Relaxed structures from a DFT study of CHCHCHCHC adsorbed on Si-terminated tetragonal MoSi2(112)

They can include metastable forms and reference structures, such as a clean host or a free molecule. Learned potentials proposed many of the starting structures, and made any amorphous part.

A slab (C5H4Mo24Si60), relaxed in rev-vdW-DF2 with the first 48 atoms held:
93
Lattice="12.8556 0 0 -3.222 9.6417 0 0 0 25" pbc="T T F"
Si 3.178 3.18 6
Si 9.606 3.18 6
Si -0.039 6.394 6
Si 6.389 6.394 6
Si 3.172 9.608 6
Si 9.6 9.608 6
Si 5.609 2.397 6.673
Si 12.036 2.397 6.673
Si 2.392 5.611 6.673
Si 8.82 5.611 6.673
Si -0.825 8.825 6.673
Si 5.603 8.825 6.673
Mo 1.581 1.583 7.321
Mo 8.009 1.583 7.321
Mo 4.793 4.797 7.321
Mo 11.22 4.797 7.321
Mo 1.576 8.011 7.321
Mo 8.004 8.011 7.321
Si 3.982 0.769 7.968
Si 10.41 0.769 7.968
Si 0.765 3.983 7.968
Si 7.193 3.983 7.968
Si 3.977 7.197 7.968
Si 10.404 7.197 7.968
Si 3.196 3.199 8.641
Si 9.624 3.199 8.641
Si -0.02 6.413 8.641
Si 6.407 6.413 8.641
Si 3.191 9.627 8.641
Si 9.619 9.627 8.641
Mo 5.597 2.385 9.289
Mo 12.024 2.385 9.289
Mo 2.38 5.599 9.289
Mo 8.808 5.599 9.289
Mo -0.836 8.813 9.289
Mo 5.591 8.813 9.289
Si 1.57 1.571 9.937
Si 7.997 1.571 9.937
Si 4.781 4.785 9.937
Si 11.209 4.785 9.937
Si 1.564 7.999 9.937
Si 7.992 7.999 9.937
Si 4 0.787 10.609
Si 10.428 0.787 10.609
Si 0.784 4.001 10.609
Si 7.212 4.001 10.609
Si 3.995 7.215 10.609
Si 10.423 7.215 10.609
Mo 3.195 3.193 11.275
Mo 9.619 3.194 11.3
Mo -0.033 6.398 11.272
Mo 6.41 6.413 11.318
Mo 3.178 9.621 11.265
Mo 9.61 9.621 11.262
Si 5.639 2.379 11.82
Si -0.817 8.832 11.842
Si 12.037 2.396 11.861
Si 2.391 5.604 11.861
Si 8.805 5.607 11.939
Si 5.599 8.822 11.865
Si 8.021 8.052 12.594
Si 1.579 1.575 12.68
Si 7.987 1.585 12.736
Si 4.763 4.816 12.693
Si 11.23 4.809 12.694
Si 1.57 8.011 12.701
Mo 4.005 0.8 13.17
Mo 10.455 0.78 13.159
Mo 0.796 4.017 13.169
Mo 7.202 4.02 13.205
Mo -2.412 7.243 13.159
Mo 4.013 7.233 13.177
Si 6.325 0.011 13.87
Si 9.777 3.052 13.872
Si 3.071 3.221 13.887
Si 6.289 6.332 13.931
Si -0.068 6.411 13.862
Si 9.597 9.574 13.858
Si 5.359 2.699 14.229
Si -0.793 8.892 14.322
Si 5.405 9.117 14.339
Si -0.589 2.272 14.363
Si 2.292 5.841 14.36
Si 8.932 5.94 14.602
C 8.742 4.127 14.95
C 7.47 6.677 15.544
H 7.521 7.756 15.736
C 7.716 3.684 15.826
H 7.659 2.607 16.033
C 6.889 5.895 16.627
C 6.967 4.535 16.72
H 6.298 6.433 17.374
H 6.413 4.033 17.518

A slab (C5H4Mo24Si60), relaxed in rev-vdW-DF2 with the first 48 atoms held:
93
Lattice="12.8556 0 0 -3.222 9.6417 0 0 0 25" pbc="T T F"
Si 3.178 3.18 6
Si 9.606 3.18 6
Si -0.039 6.394 6
Si 6.389 6.394 6
Si 3.172 9.608 6
Si 9.6 9.608 6
Si 5.609 2.397 6.673
Si 12.036 2.397 6.673
Si 2.392 5.611 6.673
Si 8.82 5.611 6.673
Si -0.825 8.825 6.673
Si 5.603 8.825 6.673
Mo 1.581 1.583 7.321
Mo 8.009 1.583 7.321
Mo 4.793 4.797 7.321
Mo 11.22 4.797 7.321
Mo 1.576 8.011 7.321
Mo 8.004 8.011 7.321
Si 3.982 0.769 7.968
Si 10.41 0.769 7.968
Si 0.765 3.983 7.968
Si 7.193 3.983 7.968
Si 3.977 7.197 7.968
Si 10.404 7.197 7.968
Si 3.196 3.199 8.641
Si 9.624 3.199 8.641
Si -0.02 6.413 8.641
Si 6.407 6.413 8.641
Si 3.191 9.627 8.641
Si 9.619 9.627 8.641
Mo 5.597 2.385 9.289
Mo 12.024 2.385 9.289
Mo 2.38 5.599 9.289
Mo 8.808 5.599 9.289
Mo -0.836 8.813 9.289
Mo 5.591 8.813 9.289
Si 1.57 1.571 9.937
Si 7.997 1.571 9.937
Si 4.781 4.785 9.937
Si 11.209 4.785 9.937
Si 1.564 7.999 9.937
Si 7.992 7.999 9.937
Si 4 0.787 10.609
Si 10.428 0.787 10.609
Si 0.784 4.001 10.609
Si 7.212 4.001 10.609
Si 3.995 7.215 10.609
Si 10.423 7.215 10.609
Mo 3.185 3.195 11.227
Mo 12.85 0.002 11.316
Mo 9.617 3.187 11.295
Mo -0.024 6.418 11.281
Mo 6.395 6.396 11.261
Mo 3.182 9.609 11.27
Si 5.602 8.819 11.849
Si 5.548 2.425 11.864
Si 12.03 2.399 11.881
Si 2.395 5.559 11.917
Si 8.825 5.591 11.853
Si -0.844 8.83 11.891
Si 1.617 1.668 12.524
Si 4.819 4.814 12.6
Si 1.585 8.046 12.617
Si 8.008 1.551 12.73
Si 7.972 7.966 12.697
Si 11.23 4.791 12.757
Mo 10.428 7.197 13.148
Mo 4.026 0.797 13.203
Mo 10.445 0.769 13.17
Mo 0.748 4.034 13.207
Mo 7.229 4.018 13.197
Mo 4.015 7.226 13.176
Si 9.601 3.203 13.89
Si -0.005 6.448 13.861
Si 6.357 6.378 13.86
Si 3.193 9.536 13.879
Si 9.49 9.485 13.916
Si 5.844 2.256 14.28
Si 8.766 5.793 14.345
Si 5.704 8.829 14.335
Si 11.902 2.506 14.434
Si 2.367 5.785 14.406
Si -0.793 8.877 14.401
Si 2.613 2.339 14.684
C 2.038 4.079 15.094
C 1.055 0.119 15.423
C 0.717 3.918 15.633
C 1.35 1.521 15.91
C 0.18 2.532 15.997
H 0.191 4.771 16.081
H -2.585 9.062 16.171
H 1.837 1.484 16.906
H -0.336 2.515 16.971

A slab (C5H4Mo24Si60), relaxed in rev-vdW-DF2 with the first 48 atoms held:
93
Lattice="12.8556 0 0 -3.222 9.6417 0 0 0 25" pbc="T T F"
Si 3.178 3.18 6
Si 9.606 3.18 6
Si -0.039 6.394 6
Si 6.389 6.394 6
Si 3.172 9.608 6
Si 9.6 9.608 6
Si 5.609 2.397 6.673
Si 12.036 2.397 6.673
Si 2.392 5.611 6.673
Si 8.82 5.611 6.673
Si -0.825 8.825 6.673
Si 5.603 8.825 6.673
Mo 1.581 1.583 7.321
Mo 8.009 1.583 7.321
Mo 4.793 4.797 7.321
Mo 11.22 4.797 7.321
Mo 1.576 8.011 7.321
Mo 8.004 8.011 7.321
Si 3.982 0.769 7.968
Si 10.41 0.769 7.968
Si 0.765 3.983 7.968
Si 7.193 3.983 7.968
Si 3.977 7.197 7.968
Si 10.404 7.197 7.968
Si 3.196 3.199 8.641
Si 9.624 3.199 8.641
Si -0.02 6.413 8.641
Si 6.407 6.413 8.641
Si 3.191 9.627 8.641
Si 9.619 9.627 8.641
Mo 5.597 2.385 9.289
Mo 12.024 2.385 9.289
Mo 2.38 5.599 9.289
Mo 8.808 5.599 9.289
Mo -0.836 8.813 9.289
Mo 5.591 8.813 9.289
Si 1.57 1.571 9.937
Si 7.997 1.571 9.937
Si 4.781 4.785 9.937
Si 11.209 4.785 9.937
Si 1.564 7.999 9.937
Si 7.992 7.999 9.937
Si 4 0.787 10.609
Si 10.428 0.787 10.609
Si 0.784 4.001 10.609
Si 7.212 4.001 10.609
Si 3.995 7.215 10.609
Si 10.423 7.215 10.609
Mo 6.389 6.396 11.244
Mo 3.186 3.186 11.266
Mo 9.63 3.205 11.301
Mo -0.024 6.399 11.265
Mo 3.189 9.625 11.271
Mo 9.611 9.615 11.26
Si 5.614 2.413 11.84
Si -0.819 8.831 11.837
Si 5.596 8.831 11.848
Si 12.049 2.393 11.851
Si 2.39 5.617 11.85
Si 8.81 5.606 11.918
Si -1.602 4.837 12.647
Si 1.594 1.559 12.712
Si 8.011 1.55 12.726
Si 4.803 4.779 12.725
Si 1.585 7.997 12.743
Si 8.002 7.979 12.692
Mo 4.014 0.809 13.174
Mo 10.472 0.782 13.158
Mo 0.796 4.016 13.17
Mo 7.223 4.021 13.212
Mo 4.022 7.227 13.172
Mo 10.433 7.231 13.159
Si 9.728 3.021 13.813
Si 6.422 6.359 13.833
Si 3.202 3.151 13.861
Si -0.021 6.352 13.868
Si 9.637 9.539 13.86
Si 3.219 9.564 13.877
Si -0.516 2.214 14.332
Si 5.768 2.303 14.299
Si 2.588 5.522 14.328
Si -0.65 8.723 14.291
Si 5.894 8.673 14.319
Si 8.929 5.927 14.745
C 8.849 4.084 14.999
C 8.395 3.554 16.262
H 8.396 2.462 16.381
C 8.292 6.57 16.36
H 8.21 7.652 16.515
C 7.988 4.302 17.339
C 7.945 5.732 17.385
H 7.67 3.764 18.235
H 7.6 6.172 18.329

A slab (C5H4Mo24Si60), relaxed in rev-vdW-DF2 with the first 48 atoms held:
93
Lattice="12.8556 0 0 -3.222 9.6417 0 0 0 25" pbc="T T F"
Si 3.178 3.18 6
Si 9.606 3.18 6
Si -0.039 6.394 6
Si 6.389 6.394 6
Si 3.172 9.608 6
Si 9.6 9.608 6
Si 5.609 2.397 6.673
Si 12.036 2.397 6.673
Si 2.392 5.611 6.673
Si 8.82 5.611 6.673
Si -0.825 8.825 6.673
Si 5.603 8.825 6.673
Mo 1.581 1.583 7.321
Mo 8.009 1.583 7.321
Mo 4.793 4.797 7.321
Mo 11.22 4.797 7.321
Mo 1.576 8.011 7.321
Mo 8.004 8.011 7.321
Si 3.982 0.769 7.968
Si 10.41 0.769 7.968
Si 0.765 3.983 7.968
Si 7.193 3.983 7.968
Si 3.977 7.197 7.968
Si 10.404 7.197 7.968
Si 3.196 3.199 8.641
Si 9.624 3.199 8.641
Si -0.02 6.413 8.641
Si 6.407 6.413 8.641
Si 3.191 9.627 8.641
Si 9.619 9.627 8.641
Mo 5.597 2.385 9.289
Mo 12.024 2.385 9.289
Mo 2.38 5.599 9.289
Mo 8.808 5.599 9.289
Mo -0.836 8.813 9.289
Mo 5.591 8.813 9.289
Si 1.57 1.571 9.937
Si 7.997 1.571 9.937
Si 4.781 4.785 9.937
Si 11.209 4.785 9.937
Si 1.564 7.999 9.937
Si 7.992 7.999 9.937
Si 4 0.787 10.609
Si 10.428 0.787 10.609
Si 0.784 4.001 10.609
Si 7.212 4.001 10.609
Si 3.995 7.215 10.609
Si 10.423 7.215 10.609
Mo 3.179 9.605 11.245
Mo 3.203 3.204 11.306
Mo 9.614 3.186 11.258
Mo -0.036 6.412 11.263
Mo 6.392 6.407 11.262
Mo 9.62 9.627 11.271
Si 8.825 5.616 11.839
Si -0.81 8.833 11.839
Si 5.614 8.815 11.843
Si 5.61 2.385 11.92
Si 12.039 2.396 11.852
Si 2.389 5.621 11.854
Si 1.549 1.588 12.727
Si 7.995 1.571 12.71
Si 4.836 4.83 12.651
Si 11.184 4.804 12.717
Si 1.556 8.034 12.698
Si 7.987 8.017 12.739
Mo 4.031 0.797 13.217
Mo 10.454 0.813 13.168
Mo 0.772 4.042 13.16
Mo 7.233 4.009 13.157
Mo -2.417 7.234 13.174
Mo 4.007 7.229 13.173
Si 3.02 3.305 13.824
Si 3.159 9.63 13.839
Si 12.777 0.01 13.874
Si 9.549 3.205 13.856
Si -0.098 6.441 13.855
Si 6.351 6.414 13.865
Si 11.897 2.655 14.336
Si 8.726 5.774 14.3
Si 2.206 5.913 14.34
Si -0.934 9.009 14.297
Si 5.504 9.053 14.306
Si 5.93 2.482 14.724
C 4.086 2.415 15.002
C 6.591 1.829 16.326
C 3.575 1.962 16.274
H 2.486 1.977 16.415
H 7.675 1.737 16.463
C 4.337 1.537 17.335
C 5.767 1.477 17.36
H 3.81 1.217 18.237
H 6.217 1.116 18.292
